Relaxed structures from a DFT study of Pt on Si's site next to interstitial O in Si (Fd-3m)

They can include metastable forms, forms that only their symmetry keeps from distorting, and reference structures, such as a clean host or a free molecule. Many lattices were held, and may come from another functional. Learned potentials proposed many of the starting structures, and made any amorphous part.

A supercell with the defect (1 O, 1 Pt and 215 Si atoms, charge +1, net moment 1 μB), relaxed in HSE06:
217
Lattice="16.3327 0 0 0 0 16.3327 0 -16.3327 0" pbc="T T T"
O 16.213 -0.119 0.085
Si 11.606 -15.703 0.674
Si 6.128 -15.648 0.683
Si 3.45 -12.882 0.705
Si 8.862 -12.944 0.679
Si 14.313 -12.939 0.684
Si 0.684 -10.205 0.683
Si 6.144 -10.189 0.684
Si 11.571 -10.211 0.679
Si 3.389 -7.471 0.679
Si 8.854 -7.478 0.68
Si 14.288 -7.488 0.676
Si 6.121 -4.762 0.679
Si 11.579 -4.753 0.664
Si 0.63 -4.726 0.675
Pt 14.138 -2.196 0.654
Si 3.393 -2.02 0.684
Si 8.844 -2.044 0.676
Si 0.869 -15.464 0.91
Si 10.229 -14.317 2.043
Si 7.504 -11.565 2.044
Si 12.936 -11.577 2.031
Si 4.767 -8.829 2.043
Si 10.214 -8.843 2.036
Si 15.652 -8.845 2.039
Si 2.016 -6.103 2.043
Si 7.489 -6.119 2.036
Si 12.937 -6.115 2.031
Si 4.755 -3.397 2.031
Si 10.217 -3.396 2.031
Si 7.488 -0.68 2.039
Si 4.792 -14.273 2.056
Si 15.69 -14.188 2.14
Si 2.06 -11.541 2.056
Si 15.63 -3.345 2.096
Si 12.987 -0.703 2.094
Si 2.144 -0.643 2.14
Si 8.851 -15.657 3.401
Si 14.337 -15.634 3.425
Si 6.146 -12.915 3.413
Si 11.578 -12.936 3.395
Si 3.418 -10.187 3.413
Si 8.857 -10.202 3.401
Si 14.293 -10.209 3.396
Si 0.676 -7.482 3.401
Si 6.131 -7.477 3.401
Si 11.571 -7.476 3.392
Si 3.397 -4.755 3.395
Si 8.856 -4.762 3.392
Si 14.277 -4.756 3.416
Si 11.577 -2.056 3.416
Si 0.699 -1.996 3.426
Si 6.124 -2.04 3.396
Si 3.478 -15.616 3.475
Si 0.716 -12.854 3.475
Si 12.929 -8.844 4.749
Si 7.488 -3.404 4.749
Si 2.062 -14.27 4.794
Si 7.499 -14.287 4.768
Si 12.929 -14.288 4.767
Si 4.773 -11.56 4.771
Si 10.213 -11.57 4.757
Si 15.655 -11.528 4.799
Si 2.046 -8.834 4.768
Si 7.488 -8.845 4.761
Si 4.763 -6.12 4.757
Si 10.208 -6.125 4.758
Si 15.658 -6.127 4.769
Si 2.045 -3.405 4.768
Si 12.927 -3.406 4.788
Si 4.805 -0.678 4.799
Si 10.207 -0.674 4.768
Si 15.665 -0.668 4.798
Si 11.572 -15.652 6.124
Si 0.697 -15.635 6.145
Si 6.148 -15.643 6.144
Si 3.419 -12.914 6.148
Si 8.856 -12.925 6.124
Si 14.3 -12.927 6.126
Si 0.689 -10.185 6.144
Si 6.131 -10.202 6.129
Si 11.571 -10.206 6.114
Si 3.407 -7.477 6.124
Si 8.847 -7.486 6.12
Si 14.285 -7.49 6.119
Si 0.681 -4.761 6.125
Si 6.126 -4.761 6.114
Si 11.559 -4.773 6.129
Si 3.406 -2.033 6.127
Si 8.843 -2.047 6.119
Si 14.293 -2.04 6.134
Si 4.773 -14.288 7.5
Si 10.209 -14.289 7.485
Si 15.655 -14.283 7.494
Si 2.045 -11.559 7.5
Si 7.488 -11.57 7.488
Si 12.927 -11.568 7.477
Si 10.205 -8.853 7.477
Si 4.763 -8.844 7.488
Si 15.651 -8.845 7.49
Si 2.043 -6.124 7.485
Si 7.48 -6.128 7.477
Si 12.922 -6.138 7.479
Si 4.765 -3.406 7.477
Si 10.195 -3.41 7.479
Si 15.653 -3.406 7.487
Si 2.049 -0.678 7.494
Si 7.488 -0.682 7.489
Si 12.926 -0.68 7.487
Si 8.834 -15.648 8.834
Si 14.289 -15.65 8.842
Si 11.571 -12.925 8.841
Si 8.847 -10.209 8.846
Si 14.292 -10.219 8.846
Si 0.685 -7.499 8.835
Si 6.124 -7.485 8.846
Si 11.564 -7.5 8.84
Si 3.408 -4.762 8.842
Si 8.833 -4.768 8.84
Si 14.286 -4.779 8.829
Si 0.683 -2.044 8.842
Si 6.114 -2.041 8.845
Si 11.554 -2.046 8.829
Si 3.407 -15.65 8.856
Si 0.683 -12.926 8.856
Si 6.13 -12.926 8.856
Si 3.407 -10.203 8.856
Si 2.04 -14.292 10.212
Si 7.484 -14.293 10.213
Si 12.93 -14.287 10.2
Si 4.762 -11.571 10.214
Si 10.205 -11.573 10.208
Si 15.652 -11.575 10.218
Si 7.482 -8.851 10.205
Si 12.92 -8.868 10.2
Si 2.039 -8.849 10.214
Si 15.644 -6.155 10.176
Si 4.76 -6.127 10.208
Si 10.193 -6.14 10.192
Si 2.046 -3.403 10.2
Si 7.465 -3.413 10.2
Si 12.912 -3.421 10.175
Si 4.758 -0.681 10.218
Si 10.177 -0.689 10.176
Si 15.648 -0.684 10.193
Si 11.518 -15.641 11.509
Si 14.292 -7.512 11.547
Si 0.691 -4.814 11.509
Si 11.554 -4.778 11.544
Si 14.272 -2.06 11.519
Si 8.82 -2.041 11.546
Si 0.671 -15.662 11.561
Si 6.12 -15.653 11.575
Si 3.399 -12.933 11.575
Si 8.845 -12.931 11.572
Si 14.29 -12.942 11.581
Si 0.68 -10.212 11.575
Si 6.123 -10.21 11.57
Si 11.567 -10.221 11.573
Si 3.401 -7.488 11.573
Si 8.839 -7.493 11.567
Si 6.112 -4.766 11.573
Si 3.39 -2.043 11.581
Si 15.629 -3.483 12.82
Si 12.85 -0.703 12.82
Si 4.75 -14.301 12.936
Si 10.208 -14.295 12.931
Si 15.65 -14.323 12.939
Si 2.032 -11.582 12.937
Si 7.479 -11.575 12.931
Si 12.932 -11.579 12.937
Si 4.757 -8.854 12.931
Si 10.198 -8.861 12.926
Si 15.649 -8.851 12.932
Si 12.901 -6.168 12.888
Si 2.038 -6.125 12.931
Si 7.471 -6.135 12.926
Si 4.753 -3.401 12.937
Si 10.164 -3.432 12.887
Si 2.01 -0.682 12.94
Si 7.481 -0.684 12.932
Si 14.16 -15.688 14.183
Si 14.295 -4.821 14.213
Si 0.644 -2.172 14.183
Si 11.51 -2.037 14.213
Si 3.387 -15.658 14.308
Si 8.846 -15.654 14.291
Si 0.675 -12.946 14.308
Si 6.12 -12.936 14.294
Si 11.575 -12.941 14.299
Si 3.397 -10.213 14.294
Si 8.843 -10.217 14.292
Si 14.292 -10.213 14.293
Si 0.678 -7.486 14.291
Si 6.116 -7.49 14.292
Si 11.56 -7.502 14.285
Si 3.391 -4.758 14.3
Si 8.83 -4.772 14.285
Si 6.12 -2.041 14.293
Si 15.34 -0.991 15.384
Si 12.875 -3.456 15.492
Si 12.929 -8.852 15.649
Si 7.496 -8.836 15.649
Si 10.208 -6.125 15.637
Si 15.638 -6.124 15.645
Si 7.48 -3.404 15.649
Si 10.208 -0.695 15.644
Si 7.488 -14.292 15.653
Si 12.941 -14.314 15.659
Si 2.101 -14.231 15.681
Si 10.211 -11.575 15.652
Si 15.657 -11.568 15.656
Si 4.79 -11.543 15.655
Si 2.04 -8.844 15.653
Si 4.757 -6.121 15.652
Si 2.018 -3.392 15.659
Si 4.764 -0.676 15.656
